Relaxed structures from a DFT study of CH3CNCH3 adsorbed on Ru/Si-terminated CsCl-type RuSi(110)

They can include metastable forms and reference structures, such as a clean host or a free molecule. Learned potentials proposed many of the starting structures, and made any amorphous part.

A slab (C3H6NRu32Si32), relaxed in rev-vdW-DF2 with the first 32 atoms held:
74
Lattice="10.1525 0 0 -3.3842 9.5719 0 0 0 22.5" pbc="T T F"
Ru 0.846 1.196 6
Si 3.384 1.196 6
Ru 5.922 1.196 6
Si 8.46 1.196 6
Si 0 3.59 6
Ru 2.538 3.59 6
Si 5.076 3.59 6
Ru 7.614 3.59 6
Ru -0.846 5.982 6
Si 1.692 5.982 6
Ru 4.23 5.982 6
Si 6.768 5.982 6
Si -1.692 8.375 6
Ru 0.846 8.375 6
Si 3.384 8.375 6
Ru 5.922 8.375 6
Si 0 0 8.072
Ru 2.538 0 8.072
Si 5.076 0 8.072
Ru 7.614 0 8.072
Ru -0.846 2.393 8.072
Si 1.692 2.393 8.072
Ru 4.23 2.393 8.072
Si 6.768 2.393 8.072
Si -1.692 4.786 8.072
Ru 0.846 4.786 8.072
Si 3.384 4.786 8.072
Ru 5.922 4.786 8.072
Ru -2.538 7.179 8.072
Si 0 7.179 8.072
Ru 2.538 7.179 8.072
Si 5.076 7.179 8.072
Ru 0.843 1.2 10.091
Ru 5.923 1.201 10.088
Ru 2.542 3.592 10.088
Ru 7.582 3.612 10.114
Ru -0.869 6.007 10.12
Ru 4.262 5.96 10.114
Ru 0.849 8.373 10.091
Ru 5.953 8.363 10.12
Si 3.38 1.19 10.173
Si 8.459 1.2 10.182
Si 0.004 3.583 10.184
Si 5.056 3.56 10.185
Si 1.695 5.982 10.182
Si 6.765 5.978 10.217
Si -1.673 8.403 10.158
Si 3.376 8.378 10.184
Ru 7.599 0.025 12.125
Ru 4.207 2.36 12.124
Ru 9.303 2.377 12.128
Ru 0.874 4.78 12.125
Ru 2.525 7.17 12.128
Ru -0.857 9.556 12.118
Si -1.623 4.759 12.189
Ru 5.934 4.804 12.235
Si 5.027 7.237 12.184
Si 1.671 2.383 12.288
Si 6.754 2.401 12.268
Si 3.395 4.774 12.266
Ru 7.569 7.115 12.266
Si -0.009 7.171 12.294
Si 1.689 9.549 12.289
Si 6.763 9.56 12.296
N 6.356 5.428 14.227
C 7.109 6.488 14.194
H -1.777 7.906 15.196
H 6.13 3.726 15.426
H 4.729 4.817 15.391
C 5.829 4.784 15.424
C 7.568 7.207 15.434
H 6.728 7.792 15.85
H -2.236 6.507 16.211
H 6.177 5.269 16.346

A slab (C3H6NRu32Si32), relaxed in rev-vdW-DF2 with the first 32 atoms held:
74
Lattice="10.1525 0 0 -3.3842 9.5719 0 0 0 22.5" pbc="T T F"
Ru 0.846 1.196 6
Si 3.384 1.196 6
Ru 5.922 1.196 6
Si 8.46 1.196 6
Si 0 3.59 6
Ru 2.538 3.59 6
Si 5.076 3.59 6
Ru 7.614 3.59 6
Ru -0.846 5.982 6
Si 1.692 5.982 6
Ru 4.23 5.982 6
Si 6.768 5.982 6
Si -1.692 8.375 6
Ru 0.846 8.375 6
Si 3.384 8.375 6
Ru 5.922 8.375 6
Si 0 0 8.072
Ru 2.538 0 8.072
Si 5.076 0 8.072
Ru 7.614 0 8.072
Ru -0.846 2.393 8.072
Si 1.692 2.393 8.072
Ru 4.23 2.393 8.072
Si 6.768 2.393 8.072
Si -1.692 4.786 8.072
Ru 0.846 4.786 8.072
Si 3.384 4.786 8.072
Ru 5.922 4.786 8.072
Ru -2.538 7.179 8.072
Si 0 7.179 8.072
Ru 2.538 7.179 8.072
Si 5.076 7.179 8.072
Ru 0.852 1.209 10.077
Ru 5.939 1.194 10.092
Si 8.496 1.235 10.125
Ru 2.546 3.6 10.09
Ru 7.632 3.588 10.076
Ru -0.83 5.978 10.097
Ru 0.852 8.36 10.116
Ru 5.916 8.396 10.11
Si 3.369 1.199 10.177
Si 0.011 3.603 10.181
Si 5.084 3.578 10.16
Si 1.691 5.994 10.202
Ru 4.215 6.019 10.153
Si 6.791 5.974 10.18
Si -1.702 8.376 10.173
Si 3.385 8.382 10.204
Ru -0.843 2.384 12.106
Ru 4.227 2.386 12.12
Ru 5.931 4.722 12.104
Ru 0.879 4.791 12.138
Ru -2.508 7.173 12.13
Ru -0.917 9.564 12.126
Si 4.949 0.047 12.172
Ru 7.57 0.02 12.184
Si 1.682 2.374 12.246
Si 3.373 4.74 12.188
Ru 2.522 7.341 12.247
Si 6.757 2.362 12.317
Si 8.452 4.781 12.255
Si 5.212 7.069 12.345
Si 0.024 7.188 12.331
Si 6.692 9.514 12.316
N 4.177 7.271 13.895
C 3.673 8.543 13.882
H 4.571 5.426 14.793
H 5.938 0.462 14.962
C 4.189 6.413 15.086
C 3.087 9.094 15.149
H 3.178 6.301 15.503
H 2.398 8.387 15.639
H 4.862 6.846 15.843
H 3.913 9.309 15.852

A slab (C3H6NRu32Si32), relaxed in rev-vdW-DF2 with the first 32 atoms held:
74
Lattice="10.1525 0 0 -3.3842 9.5719 0 0 0 22.5" pbc="T T F"
Ru 0.846 1.196 6
Si 3.384 1.196 6
Ru 5.922 1.196 6
Si 8.46 1.196 6
Si 0 3.59 6
Ru 2.538 3.59 6
Si 5.076 3.59 6
Ru 7.614 3.59 6
Ru -0.846 5.982 6
Si 1.692 5.982 6
Ru 4.23 5.982 6
Si 6.768 5.982 6
Si -1.692 8.375 6
Ru 0.846 8.375 6
Si 3.384 8.375 6
Ru 5.922 8.375 6
Si 0 0 8.072
Ru 2.538 0 8.072
Si 5.076 0 8.072
Ru 7.614 0 8.072
Ru -0.846 2.393 8.072
Si 1.692 2.393 8.072
Ru 4.23 2.393 8.072
Si 6.768 2.393 8.072
Si -1.692 4.786 8.072
Ru 0.846 4.786 8.072
Si 3.384 4.786 8.072
Ru 5.922 4.786 8.072
Ru -2.538 7.179 8.072
Si 0 7.179 8.072
Ru 2.538 7.179 8.072
Si 5.076 7.179 8.072
Ru 0.805 1.213 10.11
Ru 5.91 1.196 10.098
Ru 7.634 3.55 10.086
Ru 2.53 3.579 10.093
Ru -0.845 5.998 10.056
Ru 4.228 5.977 10.085
Ru 0.853 8.377 10.086
Ru 5.919 8.368 10.096
Si 3.386 1.196 10.186
Si 8.45 1.173 10.175
Si -0.011 3.616 10.201
Si 5.074 3.589 10.179
Si 1.692 5.992 10.176
Si 6.789 5.971 10.192
Si -1.692 8.372 10.173
Si 3.381 8.375 10.18
Ru 7.604 0.009 12.123
Ru 4.22 2.404 12.138
Ru 0.84 4.828 12.11
Ru 5.944 4.778 12.118
Ru -2.524 7.181 12.139
Ru 2.552 7.186 12.125
Ru -0.844 9.556 12.114
Ru -0.807 2.423 12.247
Si 1.71 2.374 12.235
Si 6.773 2.416 12.216
Si 0.004 0.008 12.269
Si 3.388 4.792 12.278
Si -0.007 7.166 12.284
Si 5.085 7.177 12.26
Si 1.678 9.56 12.266
Si 8.436 4.843 12.627
C 9.081 2.983 14.209
N -1.462 4.235 14.372
H 0.135 1.588 15.281
H 8.559 1.276 15.353
C 9.31 2.083 15.381
H -1.981 5.968 15.391
C -1.738 4.924 15.631
H 7.553 4.473 16.148
H -0.862 4.906 16.296
H -0.899 2.594 16.354

A slab (C3H6NRu32Si32), relaxed in rev-vdW-DF2 with the first 32 atoms held:
74
Lattice="10.1525 0 0 -3.3842 9.5719 0 0 0 22.5" pbc="T T F"
Ru 0.846 1.196 6
Si 3.384 1.196 6
Ru 5.922 1.196 6
Si 8.46 1.196 6
Si 0 3.59 6
Ru 2.538 3.59 6
Si 5.076 3.59 6
Ru 7.614 3.59 6
Ru -0.846 5.982 6
Si 1.692 5.982 6
Ru 4.23 5.982 6
Si 6.768 5.982 6
Si -1.692 8.375 6
Ru 0.846 8.375 6
Si 3.384 8.375 6
Ru 5.922 8.375 6
Si 0 0 8.072
Ru 2.538 0 8.072
Si 5.076 0 8.072
Ru 7.614 0 8.072
Ru -0.846 2.393 8.072
Si 1.692 2.393 8.072
Ru 4.23 2.393 8.072
Si 6.768 2.393 8.072
Si -1.692 4.786 8.072
Ru 0.846 4.786 8.072
Si 3.384 4.786 8.072
Ru 5.922 4.786 8.072
Ru -2.538 7.179 8.072
Si 0 7.179 8.072
Ru 2.538 7.179 8.072
Si 5.076 7.179 8.072
Ru 0.827 1.237 10.088
Ru 5.93 1.208 10.092
Ru 2.55 3.591 10.098
Ru 7.655 3.573 10.11
Ru -0.842 5.989 10.096
Ru 4.224 5.981 10.086
Ru 0.849 8.381 10.085
Ru 5.922 8.361 10.056
Si 3.386 1.197 10.18
Si 8.471 1.171 10.202
Si 0.011 3.613 10.175
Si 5.074 3.59 10.185
Si 1.695 5.982 10.18
Si 6.768 5.986 10.172
Si -1.712 8.386 10.191
Si 3.384 8.365 10.175
Ru 2.516 0.007 12.117
Ru 4.24 2.381 12.138
Ru 0.856 4.776 12.124
Ru 5.919 4.802 12.113
Ru 2.524 7.171 12.124
Ru 7.601 7.175 12.137
Ru 4.234 9.529 12.108
Si 1.687 2.37 12.221
Si 6.749 2.411 12.237
Ru 9.264 2.363 12.249
Si 3.397 4.797 12.266
Si 8.455 4.778 12.265
Si -0.009 7.181 12.26
Si 5.083 7.191 12.283
Si 1.688 9.566 12.278
Si -3.36 9.51 12.62
C -0.633 1.792 14.205
N 9.905 0.537 14.361
H -0.8 3.706 15.166
C -0.923 2.643 15.401
H 6.938 8.353 15.393
C 6.746 9.411 15.624
H 8.172 2.492 15.686
H 0.856 0.246 16.148
H -0.297 2.381 16.27
H 5.866 9.481 16.28

A slab (C3H6NRu32Si32), relaxed in rev-vdW-DF2 with the first 32 atoms held:
74
Lattice="10.1525 0 0 -3.3842 9.5719 0 0 0 22.5" pbc="T T F"
Ru 0.846 1.196 6
Si 3.384 1.196 6
Ru 5.922 1.196 6
Si 8.46 1.196 6
Si 0 3.59 6
Ru 2.538 3.59 6
Si 5.076 3.59 6
Ru 7.614 3.59 6
Ru -0.846 5.982 6
Si 1.692 5.982 6
Ru 4.23 5.982 6
Si 6.768 5.982 6
Si -1.692 8.375 6
Ru 0.846 8.375 6
Si 3.384 8.375 6
Ru 5.922 8.375 6
Si 0 0 8.072
Ru 2.538 0 8.072
Si 5.076 0 8.072
Ru 7.614 0 8.072
Ru -0.846 2.393 8.072
Si 1.692 2.393 8.072
Ru 4.23 2.393 8.072
Si 6.768 2.393 8.072
Si -1.692 4.786 8.072
Ru 0.846 4.786 8.072
Si 3.384 4.786 8.072
Ru 5.922 4.786 8.072
Ru -2.538 7.179 8.072
Si 0 7.179 8.072
Ru 2.538 7.179 8.072
Si 5.076 7.179 8.072
Ru 0.86 1.217 10.081
Ru 5.948 1.194 10.079
Ru 2.563 3.613 10.118
Ru 7.61 3.598 10.098
Ru -0.85 5.986 10.078
Ru 0.829 8.398 10.059
Ru 5.921 8.394 10.063
Si 3.381 1.188 10.172
Si 8.465 1.183 10.179
Si -0.005 3.574 10.167
Si 5.089 3.579 10.201
Si 1.658 5.988 10.158
Ru 4.277 5.968 10.212
Si 6.773 5.977 10.166
Si -1.697 8.385 10.161
Si 3.378 8.382 10.167
Ru 4.271 2.317 12.095
Ru 9.313 2.358 12.121
Ru 0.797 4.759 12.113
Ru 2.445 7.224 12.088
Ru 7.592 7.192 12.075
Ru 4.233 9.526 12.138
Ru -0.875 9.566 12.122
Si 6.799 2.316 12.25
Ru 6.087 4.685 12.229
Si 1.695 2.376 12.266
Si -1.646 4.772 12.285
Si 3.206 4.837 12.271
Si -0.041 7.159 12.272
Si 5.023 7.183 12.343
Si 6.753 9.549 12.28
Si 1.673 9.568 12.299
C 4.446 4.792 13.714
N 5.214 5.941 13.791
H 3.82 2.954 14.647
H 6.612 7.14 14.791
C 4.335 3.89 14.914
C 5.937 6.302 15.019
H 5.314 3.628 15.344
H 6.533 5.463 15.401
H 3.727 4.384 15.695
H 5.208 6.623 15.782
